Relaxed structures from a DFT study of gaseous Fe(CO)3(NH3); name: amminetricarbonyliron

They can include metastable forms and fragments. An ion may have rearranged or come apart. Learned potentials proposed many of the starting structures.

The neutral form of Fe(CO)3(NH3) (3 C, 1 Fe, 3 H, 1 N and 3 O atoms, triplet), relaxed in ωB97X-D3(BJ):
11
pbc="F F F"
Fe 0.107 0.141 -0.099
C -0.214 0.433 -1.882
O -0.377 0.653 -2.993
C 0.034 1.89 0.453
O 0.022 2.993 0.757
C 1.934 -0.009 -0.198
O 3.074 -0.058 -0.288
N -1 -1.32 0.928
H -0.865 -2.238 0.518
H -1.993 -1.113 0.901
H -0.722 -1.373 1.903

The cation of Fe(CO)3(NH3) (3 C, 1 Fe, 3 H, 1 N and 3 O atoms, charge +1, quartet), relaxed in ωB97X-D3(BJ):
11
pbc="F F F"
Fe 0.388 -0.053 -0.03
C 0.765 -1.822 -0.894
O 0.968 -2.814 -1.378
C 1.217 1.396 -1.143
O 1.678 2.207 -1.765
C 1.239 -0.029 1.786
O 1.711 -0.014 2.804
N -1.701 0.242 0.132
H -2.169 0.235 -0.772
H -2.155 -0.478 0.691
H -1.94 1.13 0.567

The anion of Fe(CO)3(NH3) (3 C, 1 Fe, 3 H, 1 N and 3 O atoms, charge -1, doublet), relaxed in ωB97X-D3(BJ):
11
pbc="F F F"
Fe -0.01 0.322 -0.191
C -0.296 0.281 -1.926
O -0.38 0.35 -3.094
C -0.14 1.865 0.644
O -0.127 2.941 1.112
C 1.755 0.216 -0.229
O 2.922 0.181 -0.276
N -0.862 -1.33 0.866
H -1.535 -1.841 0.311
H -1.272 -1.068 1.752
H -0.055 -1.917 1.031

The neutral form of Fe(CO)2(NH3) (2 C, 1 Fe, 3 H, 1 N and 2 O atoms, triplet), relaxed in ωB97X-D3(BJ):
9
pbc="F F F"
Fe -0.183 0.243 -0.142
C -0.112 1.987 0.323
O -0.142 3.11 0.576
C -1.704 0.389 -1.103
O -2.677 0.57 -1.692
N 1.043 -1.363 0.429
H 0.742 -1.748 1.319
H 2.008 -1.07 0.539
H 1.023 -2.119 -0.249

The cation of Fe(CO)2(NH3) (2 C, 1 Fe, 3 H, 1 N and 2 O atoms, charge +1, quartet), relaxed in ωB97X-D3(BJ):
9
pbc="F F F"
Fe 0.266 -0.172 0.485
C -0.02 -2.129 0.639
O -0.186 -3.237 0.71
C 2.197 0.215 0.258
O 3.288 0.436 0.113
N -1.184 1.052 -0.42
H -2.128 0.867 -0.085
H -1.215 0.923 -1.43
H -1.018 2.045 -0.27

The anion of Fe(CO)2(NH3) (2 C, 1 Fe, 3 H, 1 N and 2 O atoms, charge -1, doublet), relaxed in ωB97X-D3(BJ):
9
pbc="F F F"
Fe -0.178 0.256 -0.125
C -0.116 2 0.311
O -0.162 3.136 0.542
C -1.699 0.388 -1.076
O -2.682 0.57 -1.664
N 1.036 -1.355 0.421
H 0.758 -1.769 1.317
H 2.021 -1.102 0.528
H 1.021 -2.124 -0.253
